Relaxed structures: Cmc21 BaZnF4(110) on P-3m1 ThCu2P2(10-11)

2 cells of BaZnF4(110) on 3 of ThCu2P2(10-11), with [1-12] along [1-10-1]; the film is strained by +4.0% and −1.7% in the plane and −1.1% along its normal. The learned potential PET-MAD placed the film on the substrate, for up to three pairs of terminations. DFT then relaxed up to 6 Å on each side of the interface, with the rest of the substrate held and the rest of the film rigid, and the same atoms of each slab alone.

The interface (20 Ba, 48 Cu, 80 F, 48 P, 24 Th and 20 Zn atoms), relaxed in r2SCAN+rVV10:
240
Lattice="-5.9967 -7.3427 0 5.9967 -7.3427 0 0 0 57.6" pbc="T T F"
P -0.002 -13.477 6.906
P -2.001 -6.135 6.906
P 1.997 -6.135 6.906
Th -2.002 -11.492 7.146
Th 1.996 -11.492 7.146
Cu -3.999 -7.202 7.051
Cu -0.001 -7.202 7.051
Cu 3.997 -7.202 7.051
Th -0.003 -4.149 7.146
P -4.002 -9.453 7.312
P -0.004 -9.453 7.312
P 3.994 -9.453 7.312
Cu -2 -8.354 8.127
Cu 1.998 -8.354 8.127
Cu -0.001 -1.012 8.127
Cu 0.001 -12.913 9.267
Cu -1.998 -5.57 9.267
Cu 2 -5.57 9.267
P -2 -11.835 9.944
P 1.998 -11.835 9.944
P -0.001 -4.492 9.944
Th -4 -9.768 10.184
Th -0.002 -9.768 10.184
Th 3.996 -9.768 10.184
P -2.001 -7.703 10.388
P 1.997 -7.703 10.388
P -0.002 -0.36 10.388
Cu -3.998 -6.627 11.089
Cu 0 -6.627 11.089
Cu 3.998 -6.627 11.089
Cu -1.999 -11.331 12.295
Cu 1.999 -11.331 12.295
Cu 0 -3.988 12.295
P 0 -10.243 13.022
P -1.999 -2.901 13.022
P 1.999 -2.9 13.022
Th -1.999 -8.163 13.219
Th 1.999 -8.163 13.219
Th 0 -0.82 13.219
P -3.998 -6.082 13.415
P 0 -6.082 13.415
P 3.998 -6.082 13.415
Cu 0 -12.337 14.142
Cu -1.999 -4.995 14.142
Cu 1.999 -4.995 14.142
Cu -3.998 -9.698 15.348
Cu 0 -9.698 15.348
Cu 3.998 -9.698 15.348
P -1.999 -8.611 16.076
P 1.999 -8.611 16.076
P 0 -1.268 16.076
Th -3.998 -6.53 16.272
Th 0 -6.53 16.272
Th 3.998 -6.53 16.272
P 0 -11.792 16.468
P -1.999 -4.449 16.468
P 1.999 -4.449 16.468
Cu -1.999 -10.705 17.195
Cu 1.999 -10.705 17.195
Cu 0 -3.362 17.195
Cu -1.999 -8.066 18.402
Cu 1.999 -8.065 18.402
Cu 0 -0.723 18.402
P -3.998 -6.978 19.129
P 0 -6.978 19.129
P 3.998 -6.978 19.129
Th 0 -12.24 19.325
Th -1.999 -4.898 19.325
Th 1.999 -4.898 19.325
P -1.999 -10.16 19.521
P 1.999 -10.16 19.521
P 0 -2.817 19.521
Cu -3.998 -9.072 20.249
Cu 0 -9.072 20.249
Cu 3.998 -9.072 20.249
Cu -3.998 -6.433 21.455
Cu 0 -6.433 21.455
Cu 3.998 -6.433 21.455
P 0 -12.688 22.182
P -1.999 -5.346 22.182
P 1.999 -5.346 22.182
Th -1.999 -10.608 22.378
Th 1.999 -10.608 22.378
Th 0 -3.265 22.378
P -3.998 -8.527 22.574
P 0 -8.527 22.574
P 3.998 -8.527 22.574
Cu -1.999 -7.44 23.302
Cu 1.999 -7.44 23.302
Cu 0 -0.097 23.302
Cu -0.001 -12.203 24.53
Cu -1.987 -4.792 24.506
Cu 1.985 -4.788 24.505
P -2.008 -11.065 25.209
P 2.006 -11.068 25.21
P -0.001 -3.693 25.258
Th -4.005 -8.958 25.431
Th -0.001 -8.995 25.393
Th 4.004 -8.962 25.433
P -2 -6.901 25.599
P 2.001 -6.9 25.59
P 0 -14.288 25.721
Cu -4.013 -5.863 26.318
Cu 4.014 -5.862 26.307
Cu 0.001 -5.818 26.302
Cu -1.964 -10.482 27.482
Cu 1.964 -10.49 27.481
Cu -0.007 -3.119 27.571
P -0.002 -9.361 28.24
P -3.965 -9.402 28.359
P 3.95 -9.409 28.376
Th 1.941 -7.284 28.426
Th -1.947 -7.286 28.45
P -4.006 -5.314 28.622
P 4.007 -5.306 28.605
Cu -2.004 -4.282 28.65
Cu 2.003 -4.277 28.633
Cu 0.002 -11.586 28.69
P 0.002 -5.285 28.694
Th -0.002 -14.657 28.962
Zn -3.212 -9.45 30.602
Zn 3.128 -9.447 30.6
F -2.048 -7.674 30.744
F 1.94 -7.69 30.748
F -4.736 -7.774 30.908
F 4.669 -7.733 30.859
F 1.561 -10.496 31.017
F -1.607 -10.355 31.186
Ba 3.294 -5.424 31.797
Ba -3.33 -5.384 31.894
F -0.108 -12.611 32.033
F -0.678 -4.298 32.163
F 2.229 -2.743 32.418
F 3.274 -9.603 32.59
Ba 0.088 -8.938 32.605
Ba -0.119 -1.696 32.94
F -1.442 -6.885 33.357
F 1.361 -6.439 33.387
F 4.455 -6.946 33.631
F -4.594 -6.7 33.712
Zn -0.276 -5.35 33.785
Zn -0.164 -12.854 33.99
F -2.063 -11.843 34.177
F 0.985 -11.2 34.166
F -2.254 -4.613 34.268
F 0.905 -3.918 34.47
Zn -3.234 -10.345 34.617
Zn 2.793 -10.299 34.662
F -1.595 -9.264 34.816
F 1.526 -8.832 34.987
F 4.381 -9.263 35.073
F -4.425 -8.896 35.102
Ba -2.91 -6.796 35.691
Ba 2.893 -6.66 35.694
F -0.325 -13.159 35.972
F -0.325 -5.817 35.972
F 2.674 -11.114 36.569
F 2.674 -3.771 36.569
Ba 0.002 -10.195 36.845
Ba 0.002 -2.853 36.845
F -1.452 -8.076 37.464
F 4.545 -8.076 37.464
F -4.59 -7.659 37.586
F 1.406 -7.659 37.586
Zn -0.224 -13.95 37.922
Zn -0.224 -6.608 37.922
F -2.135 -5.721 38.154
F 3.862 -5.721 38.154
F 0.861 -12.377 38.383
F 0.861 -5.035 38.383
Zn -3.223 -4.149 38.617
Zn 2.774 -4.149 38.617
F -1.594 -10.438 38.951
F -1.594 -3.095 38.951
F 1.547 -10.022 39.074
F 1.547 -2.68 39.074
Ba -2.995 -7.905 39.691
Ba 3.002 -7.905 39.691
F -0.325 -6.985 39.969
F 5.672 -6.985 39.969
F -3.322 -4.94 40.567
F 2.674 -4.94 40.567
Ba 0.002 -11.364 40.843
Ba 0.002 -4.022 40.843
F -1.452 -9.245 41.461
F -1.452 -1.902 41.461
F -4.59 -8.828 41.584
F 1.406 -8.828 41.584
Zn -0.224 -7.777 41.92
Zn -0.224 -0.434 41.92
F -2.135 -6.89 42.152
F 3.862 -6.89 42.152
F 0.861 -13.546 42.381
F 0.861 -6.203 42.381
Zn -3.223 -5.318 42.614
Zn 2.774 -5.318 42.614
F -1.594 -11.607 42.949
F -1.594 -4.264 42.949
F 1.547 -11.191 43.072
F 1.547 -3.849 43.072
Ba -2.995 -9.074 43.689
Ba 3.002 -9.074 43.689
F -0.325 -8.154 43.967
F -0.325 -0.811 43.967
F -3.322 -6.109 44.565
F 2.674 -6.109 44.565
Ba 0.003 -12.514 44.861
Ba 0.003 -5.171 44.861
F -1.424 -10.434 45.511
F -1.424 -3.091 45.511
F 1.408 -9.957 45.629
F 1.408 -2.614 45.629
Zn -0.223 -8.886 45.888
Zn -0.223 -1.544 45.888
F -2.14 -8.079 46.077
F 3.857 -8.079 46.077
F -5.225 -7.253 46.328
F 0.772 -7.253 46.328
Zn -3.221 -6.54 46.645
Zn 2.776 -6.54 46.645
F 1.619 -12.319 47.098
F -1.586 -5.479 47.09
F 4.41 -5.479 47.09
F 1.619 -4.977 47.098
Ba -2.958 -10.217 47.746
Ba 3.039 -10.217 47.746
F -0.353 -9.204 47.943
F -0.353 -1.861 47.943
F -3.524 -7.503 48.391
F 2.473 -7.503 48.391
Ba 0.162 -13.567 48.915
Ba 0.162 -6.224 48.915
F -1.363 -11.297 49.646
F -1.363 -3.954 49.646
F 1.394 -11.109 49.655
F 1.394 -3.767 49.655
Zn -0.065 -9.915 49.795
Zn -0.065 -2.573 49.795
F -0.091 -8.234 50.561
F -0.092 -0.892 50.561

The strained slab of Cmc21 BaZnF4(110) alone (20 Ba, 80 F and 20 Zn atoms), relaxed in r2SCAN+rVV10:
120
Lattice="-5.9967 -7.3427 0 5.9967 -7.3427 0 0 0 33.6" pbc="T T F"
F -3.114 -3.896 6.544
F 2.886 -3.9 6.537
Zn -3.07 -9.565 7.292
Zn 2.919 -9.557 7.293
F -1.621 -8.361 7.439
F 4.37 -8.355 7.439
F -4.37 -8.192 7.46
F 1.616 -8.186 7.459
Ba -2.886 -5.913 8.175
Ba 3.1 -5.907 8.18
F -0.543 -11.998 8.68
F -0.536 -4.66 8.678
F -3.375 -10.281 9.141
F 2.625 -10.27 9.144
Ba 0.012 -9.273 9.341
Ba 0.01 -1.929 9.337
F -1.411 -7.172 9.985
F 4.585 -7.171 9.985
F -4.624 -6.674 9.992
F 1.371 -6.677 9.998
Zn -0.258 -12.945 10.433
Zn -0.258 -5.602 10.435
F -2.266 -4.896 10.726
F 3.73 -4.896 10.73
F 0.826 -11.403 10.991
F 0.825 -4.059 10.991
Zn -3.254 -10.603 11.187
Zn 2.744 -10.603 11.188
F -1.623 -9.532 11.441
F -1.621 -2.19 11.442
F -4.451 -9.051 11.56
F 1.546 -9.052 11.564
Ba -3.026 -6.968 12.212
Ba 2.972 -6.969 12.214
F -0.355 -13.377 12.505
F -0.355 -6.035 12.505
F 2.644 -11.332 13.103
F 2.644 -3.989 13.103
Ba -0.028 -10.414 13.378
Ba -0.028 -3.071 13.378
F -1.482 -8.294 13.997
F 4.514 -8.294 13.997
F -4.621 -7.877 14.119
F 1.376 -7.877 14.119
Zn -0.255 -14.169 14.456
Zn -0.254 -6.826 14.456
F -2.165 -5.939 14.688
F 3.832 -5.939 14.688
F 0.831 -12.595 14.917
F 0.831 -5.253 14.917
Zn -3.253 -4.368 15.15
Zn 2.744 -4.368 15.15
F -1.624 -10.656 15.485
F -1.624 -3.313 15.485
F 1.517 -10.24 15.608
F 1.517 -2.898 15.608
Ba -3.025 -8.123 16.225
Ba 2.972 -8.123 16.225
F -0.355 -7.204 16.503
F 5.642 -7.203 16.503
F -3.352 -5.158 17.101
F 2.644 -5.158 17.101
Ba -0.028 -11.582 17.376
Ba -0.028 -4.24 17.376
F -1.482 -9.463 17.995
F -1.482 -2.12 17.995
F 1.376 -9.046 18.117
F 1.376 -1.703 18.117
Zn -0.254 -7.995 18.453
Zn -0.254 -0.652 18.453
F -2.165 -7.108 18.685
F 3.832 -7.108 18.685
F -5.165 -6.422 18.915
F 0.831 -6.422 18.915
Zn -3.253 -5.536 19.148
Zn 2.744 -5.536 19.148
F -1.625 -11.825 19.482
F -1.625 -4.482 19.482
F 1.517 -11.409 19.606
F 1.517 -4.067 19.606
Ba -3.025 -9.292 20.223
Ba 2.972 -9.292 20.223
F -0.355 -8.372 20.501
F -0.355 -1.03 20.501
F -3.352 -6.327 21.098
F 2.644 -6.327 21.098
Ba -0.027 -12.732 21.395
Ba -0.027 -5.39 21.395
F -1.454 -10.652 22.045
F -1.454 -3.309 22.045
F 1.378 -10.175 22.162
F 1.378 -2.832 22.162
Zn -0.253 -9.104 22.421
Zn -0.253 -1.762 22.421
F -2.17 -8.297 22.611
F 3.827 -8.297 22.611
F -5.255 -7.471 22.862
F 0.742 -7.471 22.862
Zn -3.251 -6.758 23.179
Zn 2.746 -6.758 23.179
F 1.589 -12.537 23.631
F -1.616 -5.698 23.623
F 4.38 -5.698 23.623
F 1.589 -5.195 23.631
Ba -2.988 -10.435 24.279
Ba 3.009 -10.435 24.279
F -0.383 -9.422 24.476
F -0.383 -2.079 24.476
F -3.554 -7.721 24.925
F 2.443 -7.721 24.925
Ba 0.132 -13.785 25.449
Ba 0.132 -6.442 25.449
F -1.393 -11.515 26.18
F 1.364 -11.327 26.189
F -1.393 -4.172 26.18
F 1.364 -3.985 26.189
Zn -0.095 -10.133 26.329
Zn -0.095 -2.791 26.329
F -0.122 -8.452 27.094
F -0.122 -1.11 27.094

The interface (20 Ba, 48 Cu, 80 F, 48 P, 24 Th and 20 Zn atoms), relaxed in r2SCAN+rVV10:
240
Lattice="-5.9967 -7.3427 0 5.9967 -7.3427 0 0 0 56" pbc="T T F"
P -0.002 -13.477 6.504
P -2.001 -6.135 6.504
P 1.997 -6.135 6.504
Cu -3.999 -7.202 6.65
Cu -0.001 -7.202 6.65
Cu 3.997 -7.202 6.65
Th -2.002 -11.492 6.744
Th 1.996 -11.492 6.744
Th -0.003 -4.149 6.744
P -4.002 -9.453 6.91
P -0.004 -9.453 6.91
P 3.994 -9.453 6.91
Cu -2 -8.354 7.725
Cu 1.998 -8.354 7.725
Cu -0.001 -1.012 7.725
Cu 0.001 -12.913 8.865
Cu -1.998 -5.57 8.865
Cu 2 -5.57 8.865
P -2 -11.835 9.542
P 1.998 -11.835 9.542
P -0.001 -4.492 9.542
Th -4 -9.768 9.782
Th -0.002 -9.768 9.782
Th 3.996 -9.768 9.782
P -2.001 -7.703 9.986
P 1.997 -7.703 9.986
P -0.002 -0.36 9.986
Cu -3.998 -6.627 10.687
Cu 0 -6.627 10.687
Cu 3.998 -6.627 10.687
Cu -1.999 -11.331 11.893
Cu 1.999 -11.331 11.893
Cu 0 -3.988 11.893
P 0 -10.243 12.621
P -1.999 -2.901 12.621
P 1.999 -2.9 12.621
Th -1.999 -8.163 12.817
Th 1.999 -8.163 12.817
Th 0 -0.82 12.817
P -3.998 -6.082 13.013
P 0 -6.082 13.013
P 3.998 -6.082 13.013
Cu 0 -12.337 13.74
Cu -1.999 -4.995 13.74
Cu 1.999 -4.995 13.74
Cu -3.998 -9.698 14.947
Cu 0 -9.698 14.947
Cu 3.998 -9.698 14.947
P -1.999 -8.611 15.674
P 1.999 -8.611 15.674
P 0 -1.268 15.674
Th -3.998 -6.53 15.87
Th 0 -6.53 15.87
Th 3.998 -6.53 15.87
P 0 -11.792 16.066
P -1.999 -4.449 16.066
P 1.999 -4.449 16.066
Cu -1.999 -10.705 16.794
Cu 1.999 -10.705 16.794
Cu 0 -3.362 16.794
Cu -1.999 -8.066 18
Cu 1.999 -8.065 18
Cu 0 -0.723 18
P -3.998 -6.978 18.727
P 0 -6.978 18.727
P 3.998 -6.978 18.727
Th 0 -12.24 18.923
Th -1.999 -4.898 18.923
Th 1.999 -4.898 18.923
P -1.999 -10.16 19.119
P 1.999 -10.16 19.119
P 0 -2.817 19.119
Cu -3.998 -9.072 19.847
Cu 0 -9.072 19.847
Cu 3.998 -9.072 19.847
Cu -3.998 -6.433 21.053
Cu 0 -6.433 21.053
Cu 3.998 -6.433 21.053
P 0 -12.688 21.78
P -1.999 -5.346 21.78
P 1.999 -5.346 21.78
Th -1.999 -10.608 21.977
Th 1.999 -10.608 21.977
Th 0 -3.265 21.977
P -3.998 -8.527 22.173
P 0 -8.527 22.173
P 3.998 -8.527 22.173
Cu -1.999 -7.44 22.9
Cu 1.999 -7.44 22.9
Cu 0 -0.097 22.9
Cu -0.008 -12.163 24.096
Cu -1.998 -4.875 24.12
Cu 2.006 -4.814 24.095
P -1.998 -11.075 24.814
P 1.987 -11.096 24.834
P 0.011 -3.748 24.838
Th -3.962 -8.957 25.026
Th -0.036 -8.962 25.03
Th 3.998 -9.037 24.992
P 0.002 -14.271 25.226
P 1.998 -6.926 25.214
P -1.998 -6.923 25.363
Cu 3.999 -5.863 25.892
Cu -4.005 -5.849 25.897
Cu 0.008 -5.848 25.872
Cu 2.067 -10.613 27.143
Cu -1.992 -10.504 27.093
Cu -0.08 -3.264 27.155
P -4.037 -9.437 27.832
P 0.045 -9.451 27.85
P 3.987 -9.49 27.861
Th 2.07 -7.383 28.033
Cu 1.984 -4.367 28.035
Cu 0.017 -11.714 28.091
Th 5.926 -7.397 28.058
P 3.999 -5.361 28.229
P -3.995 -5.458 28.525
P 0.003 -5.449 28.52
Cu -1.997 -4.396 28.572
Th -1.988 -7.803 29.041
F -2.076 -9.756 30.371
F 2.126 -7.565 30.43
F -0.012 -0.318 30.441
Zn 0.784 -6.006 30.726
F -1.938 -3.304 30.667
Ba 1.363 -10.056 30.78
Zn -4.759 -6.018 30.751
Ba 0.973 -2.737 30.823
F -0.526 -7.644 30.904
F -3.31 -7.511 30.987
F -0.462 -12.515 31.563
F 2.394 -4.995 31.579
Zn -1.937 -11.27 32.061
F -0.282 -5.091 32.119
F -3.742 -4.956 32.076
Zn -1.923 -3.912 32.499
F -0.443 -10.086 32.634
F -3.278 -9.977 32.77
F -0.498 -2.513 32.846
F 2.712 -9.805 32.929
Ba -1.694 -7.75 33.378
Ba 4.186 -7.558 33.395
F 0.948 -6.968 33.698
F -5.23 -6.854 33.732
F 3.95 -4.858 34.108
F -2.071 -4.854 34.236
Ba 1.116 -11.404 34.492
Ba 1.203 -3.98 34.521
F -0.211 -9.18 35.16
F -3.326 -8.698 35.218
F 2.712 -8.625 35.294
F -0.176 -1.839 35.26
Zn -4.992 -7.666 35.589
Zn 1.005 -7.666 35.589
F -0.906 -6.779 35.821
F 5.091 -6.779 35.821
F -3.906 -6.093 36.05
F 2.091 -6.092 36.05
Zn -1.993 -5.207 36.284
Zn 4.003 -5.207 36.284
F -0.365 -11.496 36.618
F -0.365 -4.153 36.618
F 2.776 -11.08 36.741
F 2.776 -3.737 36.741
Ba -1.765 -8.963 37.358
Ba 4.231 -8.963 37.358
F -5.092 -8.043 37.636
F 0.904 -8.043 37.636
F -2.093 -5.997 38.234
F 3.904 -5.997 38.234
Ba 1.232 -12.422 38.509
Ba 1.232 -5.079 38.509
F -0.223 -10.303 39.128
F -0.223 -2.96 39.128
F -3.361 -9.886 39.25
F 2.636 -9.886 39.25
Zn 1.005 -8.834 39.587
Zn 1.005 -1.492 39.587
F -0.906 -7.948 39.819
F 5.091 -7.948 39.819
F -3.906 -7.261 40.048
F 2.091 -7.261 40.048
Zn -1.993 -6.376 40.281
Zn 4.003 -6.376 40.281
F -0.365 -12.664 40.616
F -0.365 -5.322 40.616
F -3.22 -4.906 40.739
F 2.776 -4.906 40.739
Ba -1.765 -10.131 41.356
Ba -1.765 -2.789 41.356
F 0.904 -9.212 41.634
F 0.904 -1.869 41.634
F -2.093 -7.166 42.232
F 3.904 -7.166 42.232
Ba -4.765 -6.248 42.507
Ba 1.232 -6.248 42.507
F -0.223 -11.471 43.126
F -0.223 -4.129 43.126
F 2.636 -11.054 43.248
F 2.636 -3.712 43.248
Zn 1.005 -10.003 43.584
Zn 1.005 -2.66 43.584
F -0.906 -9.117 43.816
F -0.906 -1.774 43.816
F -3.906 -8.43 44.046
F 2.091 -8.43 44.046
Zn -1.993 -7.545 44.279
Zn 4.003 -7.545 44.279
F -0.355 -13.852 44.618
F -0.355 -6.51 44.618
F -3.21 -6.068 44.736
F 2.787 -6.068 44.736
Ba -1.77 -11.279 45.347
Ba -1.77 -3.936 45.347
F 0.844 -10.329 45.699
F 0.844 -2.987 45.699
F -2.063 -8.358 46.183
F 3.933 -8.358 46.183
Ba -4.76 -7.428 46.605
Ba 1.237 -7.428 46.605
F -0.212 -12.611 47.025
F -0.212 -5.269 47.025
F -3.326 -4.96 47.241
F 2.671 -4.96 47.241
Zn 1.052 -11.167 47.654
Zn 1.052 -3.824 47.654
F -0.988 -10.328 48.01
F -3.744 -9.664 47.978
F 2.252 -9.664 47.978
F -0.988 -2.986 48.01
Zn -2.012 -8.687 48.15
Zn 3.985 -8.687 48.15
F -0.491 -7.583 48.636
F 5.506 -7.583 48.636
F -3.161 -7.282 48.835
F 2.836 -7.282 48.835
Ba -1.635 -12.638 49.196
Ba -1.635 -5.295 49.196
F 0.85 -11.875 49.465
F 0.85 -4.532 49.465

The strained slab of Cmc21 BaZnF4(110) alone (20 Ba, 80 F and 20 Zn atoms), relaxed in r2SCAN+rVV10:
120
Lattice="-5.9967 -7.3427 0 5.9967 -7.3427 0 0 0 33.6" pbc="T T F"
F -2.159 -10.693 7.286
F -2.163 -3.35 7.285
Ba 1.359 -9.932 7.558
Ba 1.362 -2.589 7.557
F -0.16 -7.934 7.904
F -0.159 -0.592 7.901
F -3.489 -7.642 8.102
F 2.506 -7.642 8.102
Zn -5.01 -6.536 8.593
Zn 0.987 -6.535 8.594
F 2.014 -4.899 8.75
F -0.749 -12.903 8.779
F -0.749 -5.558 8.777
F -3.984 -4.899 8.75
Zn -1.95 -11.398 9.101
Zn -1.951 -4.055 9.1
F -0.337 -10.251 9.501
F -0.338 -2.907 9.499
F -3.221 -9.95 9.717
F 2.775 -9.951 9.717
Ba -1.764 -7.797 10.143
Ba 4.233 -7.8 10.142
F -5.063 -6.884 10.556
F 0.933 -6.882 10.557
F -2.151 -4.879 11.049
F 3.846 -4.878 11.05
Ba 1.217 -11.293 11.391
Ba 1.218 -3.95 11.391
F -0.219 -9.155 11.997
F -0.219 -1.812 11.997
F -3.361 -8.716 12.119
F 2.636 -8.715 12.119
Zn -4.998 -7.679 12.456
Zn 0.999 -7.679 12.456
F -0.912 -6.792 12.688
F 5.085 -6.792 12.688
F -3.913 -6.106 12.918
F 2.084 -6.106 12.918
Zn -2 -5.22 13.151
Zn 3.997 -5.22 13.151
F -0.372 -11.509 13.485
F -0.372 -4.166 13.485
F 2.77 -11.093 13.608
F 2.77 -3.751 13.608
Ba -1.772 -8.976 14.226
Ba 4.225 -8.976 14.226
F -5.099 -8.056 14.504
F 0.898 -8.056 14.504
F -2.099 -6.011 15.101
F 3.897 -6.011 15.101
Ba 1.225 -12.435 15.377
Ba 1.225 -5.092 15.377
F -0.229 -10.316 15.996
F -0.229 -2.973 15.996
F -3.368 -9.899 16.118
F 2.629 -9.899 16.118
Zn 0.998 -8.847 16.454
Zn 0.998 -1.505 16.454
F -0.912 -7.961 16.686
F 5.085 -7.961 16.686
F -3.913 -7.274 16.916
F 2.084 -7.274 16.916
Zn -2 -6.389 17.149
Zn 3.997 -6.389 17.149
F -0.372 -12.678 17.483
F -0.372 -5.335 17.483
F -3.227 -4.919 17.606
F 2.77 -4.919 17.606
Ba -1.772 -10.144 18.224
Ba -1.772 -2.802 18.224
F 0.898 -9.225 18.502
F 0.898 -1.882 18.502
F -2.099 -7.179 19.099
F 3.897 -7.179 19.099
Ba -4.771 -6.261 19.375
Ba 1.225 -6.261 19.375
F -0.229 -11.484 19.994
F -0.229 -4.142 19.994
F 2.629 -11.067 20.116
F 2.629 -3.725 20.116
Zn 0.999 -10.016 20.452
Zn 0.998 -2.673 20.452
F -0.912 -9.13 20.684
F -0.912 -1.787 20.684
F -3.913 -8.443 20.913
F 2.084 -8.443 20.913
Zn -2 -7.558 21.147
Zn 3.997 -7.558 21.147
F -0.361 -13.865 21.486
F -0.361 -6.523 21.486
F -3.216 -6.081 21.604
F 2.78 -6.081 21.604
Ba -1.776 -11.292 22.214
Ba -1.776 -3.949 22.214
F 0.837 -10.342 22.567
F 0.837 -3 22.567
F -2.07 -8.371 23.051
F 3.927 -8.371 23.051
Ba -4.766 -7.441 23.472
Ba 1.23 -7.441 23.472
F -0.218 -12.625 23.892
F -0.218 -5.282 23.892
F -3.332 -4.973 24.108
F 2.665 -4.973 24.108
Zn 1.045 -11.18 24.522
Zn 1.045 -3.837 24.522
F -3.751 -9.677 24.845
F 2.246 -9.677 24.845
F -0.995 -10.341 24.877
F -0.995 -2.999 24.877
Zn -2.018 -8.7 25.018
Zn 3.979 -8.7 25.018
F -0.498 -7.597 25.504
F 5.499 -7.597 25.504
F -3.167 -7.295 25.703
F 2.829 -7.295 25.703
Ba -1.641 -12.651 26.064
Ba -1.641 -5.309 26.064
F 0.844 -11.888 26.333
F 0.844 -4.545 26.333
